Relaxed structures: Fm-3m KI(110) on P63/mmc WSe2(0001)

3 cells of KI(110) on 11 of WSe2(0001), with [1-12] along [5-4-10]; the film is strained by +2.9% and −3.5% in the plane and −0.6% along its normal. The learned potential PET-MAD placed the film on the substrate, for up to three pairs of terminations. DFT then relaxed up to 6 Å on each side of the interface, with the rest of the substrate held and the rest of the film rigid, and the same atoms of each slab alone.

The interface (24 I, 24 K, 88 Se and 44 W atoms), relaxed in r2SCAN+rVV10:
180
Lattice="-1.6497 8.5719 0 -11.5476 -2.8573 0 0 0 57.6" pbc="T T F"
Se -9.892 -1.912 6.957
Se -11.541 0.946 6.957
Se -8.242 0.946 6.957
Se -4.943 0.946 6.957
Se -1.643 0.946 6.957
Se -9.892 3.803 6.957
Se -6.592 3.803 6.957
Se -3.293 3.803 6.957
Se -8.242 6.66 6.957
Se -4.943 6.66 6.957
Se -1.643 6.66 6.957
W -11.544 -0.959 8.62
W -8.245 -0.959 8.62
W -4.945 -0.959 8.62
W -9.894 1.898 8.62
W -6.595 1.898 8.62
W -3.296 1.898 8.62
W -11.544 4.755 8.62
W -8.245 4.755 8.62
W -4.945 4.755 8.62
W -1.646 4.755 8.62
W -3.296 7.613 8.62
Se -9.894 -1.912 10.28
Se -11.544 0.945 10.28
Se -8.245 0.945 10.28
Se -4.945 0.945 10.28
Se -1.646 0.945 10.28
Se -9.894 3.803 10.28
Se -6.595 3.802 10.28
Se -3.296 3.802 10.28
Se -8.245 6.66 10.28
Se -4.945 6.66 10.28
Se -1.646 6.66 10.28
Se -11.548 -0.952 13.596
Se -8.248 -0.952 13.596
Se -4.949 -0.952 13.596
Se -9.898 1.905 13.596
Se -6.599 1.905 13.596
Se -3.299 1.905 13.596
Se -11.548 4.762 13.596
Se -8.248 4.762 13.596
Se -4.949 4.762 13.596
Se -1.65 4.762 13.596
Se -3.299 7.619 13.596
W -9.898 -1.905 15.263
W -11.548 0.952 15.263
W -8.248 0.952 15.263
W -4.949 0.952 15.263
W -1.65 0.952 15.263
W -9.898 3.81 15.263
W -6.599 3.81 15.263
W -3.299 3.81 15.263
W -8.248 6.667 15.263
W -4.949 6.667 15.263
W -1.65 6.667 15.263
Se -11.548 -0.952 16.929
Se -8.248 -0.952 16.929
Se -4.949 -0.952 16.929
Se -9.898 1.905 16.929
Se -6.599 1.905 16.929
Se -3.299 1.905 16.929
Se -11.548 4.762 16.929
Se -8.248 4.762 16.929
Se -4.949 4.762 16.929
Se -1.65 4.762 16.929
Se -3.299 7.619 16.929
Se -9.898 -1.905 20.138
Se -11.548 0.952 20.138
Se -8.248 0.952 20.138
Se -4.949 0.952 20.138
Se -1.65 0.952 20.138
Se -9.898 3.81 20.138
Se -6.599 3.81 20.138
Se -3.299 3.81 20.138
Se -8.248 6.667 20.138
Se -4.949 6.667 20.138
Se -1.65 6.667 20.138
W -11.548 -0.952 21.804
W -8.248 -0.952 21.804
W -4.949 -0.952 21.804
W -9.898 1.905 21.804
W -6.599 1.905 21.804
W -3.299 1.905 21.804
W -11.548 4.762 21.804
W -8.248 4.762 21.804
W -4.949 4.762 21.804
W -1.65 4.762 21.804
W -3.299 7.619 21.804
Se -9.898 -1.905 23.471
Se -11.548 0.952 23.471
Se -8.248 0.952 23.471
Se -4.949 0.952 23.471
Se -1.65 0.952 23.471
Se -9.898 3.81 23.471
Se -6.599 3.81 23.471
Se -3.299 3.81 23.471
Se -8.248 6.667 23.471
Se -4.949 6.667 23.471
Se -1.65 6.667 23.471
Se -9.901 1.904 26.745
Se -8.246 4.769 26.739
Se -11.552 -0.944 26.765
Se -8.25 -0.949 26.759
Se -4.944 -0.946 26.756
Se -6.593 1.91 26.756
Se -3.295 1.909 26.759
Se -11.554 4.773 26.754
Se -4.948 4.777 26.757
Se -1.644 4.767 26.758
Se -3.302 7.632 26.766
W -9.905 -1.899 28.425
W -11.543 0.959 28.433
W -8.251 0.964 28.414
W -4.944 0.954 28.425
W -1.65 0.964 28.438
W -9.897 3.813 28.405
W -6.603 3.82 28.415
W -3.3 3.818 28.416
W -8.241 6.667 28.417
W -4.953 6.678 28.433
W -1.649 6.671 28.421
Se -11.545 -0.942 30.108
Se -8.243 -0.946 30.077
Se -4.954 -0.947 30.102
Se -9.888 1.921 30.081
Se -6.6 1.914 30.084
Se -3.304 1.923 30.09
Se -11.541 4.763 30.088
Se -8.256 4.761 30.069
Se -4.951 4.766 30.091
Se -1.653 4.766 30.092
Se -3.295 7.624 30.093
K -5.28 2.91 33.447
K -1.994 6.706 33.405
I -2.839 0.483 33.514
I -11.114 1.437 33.536
K -8.607 -0.909 33.557
I -7.738 5.329 33.59
I -3.643 4.811 35.825
I -11.926 5.734 35.849
I -6.934 1.02 35.851
K -1.203 2.406 35.894
K -9.434 3.372 35.882
K -6.107 7.199 35.925
K -8.605 -0.909 38.351
I -2.831 0.52 38.351
I -11.079 1.472 38.351
K -5.306 2.901 38.351
I -7.78 5.282 38.351
K -2.006 6.711 38.351
I -6.955 0.996 40.816
K -1.181 2.425 40.816
K -9.43 3.377 40.816
I -3.656 4.806 40.816
I -11.904 5.758 40.816
K -6.13 7.187 40.816
K -8.605 -0.909 43.28
I -2.831 0.52 43.28
I -11.079 1.472 43.28
K -5.306 2.901 43.28
I -7.78 5.282 43.28
K -2.006 6.711 43.28
I -6.955 0.996 45.745
K -1.181 2.425 45.745
K -9.43 3.377 45.745
I -3.656 4.806 45.745
I -11.904 5.758 45.745
K -6.13 7.187 45.745
K -8.593 -0.912 48.247
I -2.821 0.515 48.202
I -11.069 1.467 48.202
K -5.294 2.898 48.247
I -7.77 5.277 48.202
K -1.995 6.707 48.247
K -1.165 2.416 50.533
K -9.413 3.368 50.533
K -6.114 7.178 50.533
I -6.941 0.988 50.655
I -3.642 4.798 50.655
I -11.89 5.75 50.655

The strained slab of Fm-3m KI(110) alone (24 I and 24 K atoms), relaxed in r2SCAN+rVV10:
48
Lattice="-1.6497 8.5719 0 -11.5476 -2.8573 0 0 0 30.24" pbc="T T F"
I -2.825 0.498 6.509
I -11.067 1.452 6.512
I -7.773 5.261 6.51
K -8.582 -0.914 6.642
K -5.283 2.893 6.629
K -1.982 6.7 6.635
K -1.18 2.412 8.913
K -9.427 3.369 8.918
K -6.126 7.174 8.912
I -6.944 0.989 8.979
I -3.648 4.799 8.976
I -11.898 5.754 8.979
K -8.61 -0.91 11.428
I -2.836 0.518 11.428
I -11.085 1.471 11.428
K -5.311 2.899 11.428
I -7.785 5.28 11.428
K -2.012 6.709 11.428
I -6.961 0.994 13.892
K -1.187 2.423 13.892
K -9.435 3.376 13.892
I -3.661 4.804 13.892
I -11.91 5.757 13.892
K -6.136 7.185 13.892
K -8.61 -0.91 16.357
I -2.836 0.518 16.357
I -11.085 1.471 16.357
K -5.311 2.899 16.357
I -7.785 5.28 16.357
K -2.012 6.709 16.357
I -6.961 0.994 18.821
K -1.187 2.423 18.821
K -9.435 3.376 18.821
I -3.661 4.804 18.821
I -11.91 5.757 18.821
K -6.136 7.185 18.821
K -8.599 -0.914 21.324
I -2.827 0.513 21.278
I -11.075 1.465 21.278
K -5.299 2.896 21.324
I -7.776 5.275 21.278
K -2 6.706 21.324
K -1.171 2.414 23.61
K -9.419 3.367 23.61
K -6.12 7.177 23.61
I -6.946 0.987 23.731
I -3.647 4.796 23.731
I -11.895 5.749 23.731
